Relaxed structures: Re(0001) on Li3PO4(110) (lithiophosphate structure)

The metal film is strained to fit the substrate, and the learned potential PET-MAD placed it. DFT then relaxed the substrate's upper half and the film's two nearest planes, with the rest of the film rigid.

The interface (18 Li, 24 O, 6 P and 24 Re atoms), relaxed in r2SCAN+rVV10:
72
Lattice="0 4.8141 0 -7.978 0 0 0 0 30.6521" pbc="T T F"
O -0.697 0.496 5.542
Li -0.429 2.362 5.5
Li -6.888 4.763 5.764
O -6.638 2.904 5.896
O -3.081 0.528 6.429
Li -3.347 2.373 6.387
O -1.699 3.248 6.589
P -1.663 4.804 6.629
O -6.134 0.833 7.226
P -6.155 2.376 7.259
Li -4.468 0.008 7.633
O -4.726 2.889 7.559
O -1.143 0.432 8.03
Li -1.027 2.416 8.252
O -7.118 2.849 8.376
Li -7.283 0.006 8.583
Li -3.927 2.405 9.32
O -4.097 0.448 9.508
Li -2.206 4.809 9.596
O -2.061 2.87 9.834
Li -6.733 2.399 10.225
O -6.485 0.468 10.342
O -5.071 3.226 10.638
P -5.052 4.768 10.617
O -1.566 0.816 11.197
P -1.58 2.359 11.212
O -0.146 2.872 11.484
Li -7.883 4.8 11.581
O -4.562 0.467 11.994
Li -4.404 2.395 12.2
O -2.529 2.855 12.329
Li -2.706 0 12.537
Li -7.337 2.4 13.217
O -7.501 0.438 13.423
Li -5.6 4.811 13.518
O -5.476 2.851 13.75
Li -2.168 2.417 14.216
O -1.899 0.488 14.323
O -0.496 3.234 14.573
P -0.467 4.775 14.553
O -4.894 0.834 15.143
P -4.956 2.377 15.126
O -3.578 2.955 15.424
Li -3.234 4.806 15.646
O -7.879 0.493 15.889
Li -7.812 2.348 16.062
O -6 2.877 16.175
Li -6.143 4.749 16.174
Re -6.171 2.933 18.41
Re -7.577 0.53 18.492
Re -3.509 2.967 18.517
Re -4.851 0.553 18.574
Re -2.217 0.556 18.578
Re -0.89 2.956 18.596
Re -6.212 1.377 20.615
Re -7.515 3.774 20.632
Re -4.886 3.763 20.618
Re -3.542 1.37 20.667
Re -0.873 1.364 20.666
Re -2.223 3.77 20.68
Re -7.534 0.561 22.959
Re -4.875 0.561 22.959
Re -2.215 0.561 22.959
Re -6.204 2.968 22.959
Re -3.545 2.968 22.959
Re -0.885 2.968 22.959
Re -6.204 1.363 25.184
Re -3.545 1.363 25.184
Re -0.885 1.363 25.184
Re -7.534 3.77 25.184
Re -4.875 3.77 25.184
Re -2.215 3.77 25.184

The substrate's slab alone (18 Li, 24 O and 6 P atoms), relaxed in r2SCAN+rVV10:
48
Lattice="0 4.8141 0 -7.978 0 0 0 0 30.6521" pbc="T T F"
O -0.697 0.496 5.542
Li -0.429 2.362 5.5
Li -6.888 4.763 5.764
O -6.638 2.904 5.896
O -3.081 0.528 6.429
Li -3.347 2.373 6.387
O -1.699 3.248 6.589
P -1.663 4.804 6.629
O -6.134 0.833 7.226
P -6.155 2.376 7.259
Li -4.468 0.008 7.633
O -4.726 2.889 7.559
O -1.143 0.432 8.03
Li -1.027 2.416 8.252
O -7.118 2.849 8.376
Li -7.283 0.006 8.583
Li -3.927 2.405 9.32
O -4.097 0.448 9.508
Li -2.206 4.809 9.596
O -2.061 2.87 9.834
Li -6.733 2.399 10.225
O -6.485 0.468 10.342
O -5.071 3.226 10.638
P -5.052 4.768 10.617
O -1.557 0.819 11.192
P -1.575 2.361 11.214
O -0.142 2.875 11.488
Li -7.872 4.806 11.605
O -4.568 0.462 11.998
Li -4.419 2.401 12.234
O -2.529 2.853 12.323
Li -2.699 4.811 12.51
Li -7.323 2.411 13.247
O -7.49 0.441 13.456
Li -5.601 0.005 13.577
O -5.484 2.837 13.796
Li -2.158 2.412 14.197
O -1.903 0.478 14.277
O -0.493 3.237 14.605
P -0.472 4.781 14.575
O -4.93 0.84 15.237
P -4.966 2.396 15.197
O -3.548 2.934 15.399
Li -3.281 4.778 15.45
O -7.965 0.491 15.937
Li -7.719 2.353 16.072
O -5.932 2.901 16.282
Li -6.194 4.766 16.332

The strained film alone (24 Re atoms), relaxed in r2SCAN+rVV10:
24
Lattice="0 4.8141 0 -7.978 0 0 0 0 30.6521" pbc="T T F"
Re -5.648 0.136 18.579
Re -2.989 0.136 18.579
Re -0.33 0.136 18.579
Re -6.978 2.543 18.579
Re -4.319 2.543 18.579
Re -1.659 2.543 18.579
Re -6.979 0.951 20.695
Re -4.32 0.951 20.695
Re -1.66 0.951 20.695
Re -5.649 3.358 20.695
Re -2.99 3.358 20.695
Re -0.331 3.358 20.695
Re -5.649 0.144 23.008
Re -2.99 0.144 23.008
Re -0.331 0.144 23.008
Re -6.979 2.551 23.008
Re -4.32 2.551 23.008
Re -1.66 2.551 23.008
Re -6.979 0.946 25.233
Re -4.32 0.946 25.233
Re -1.66 0.946 25.233
Re -5.649 3.353 25.233
Re -2.99 3.353 25.233
Re -0.331 3.353 25.233
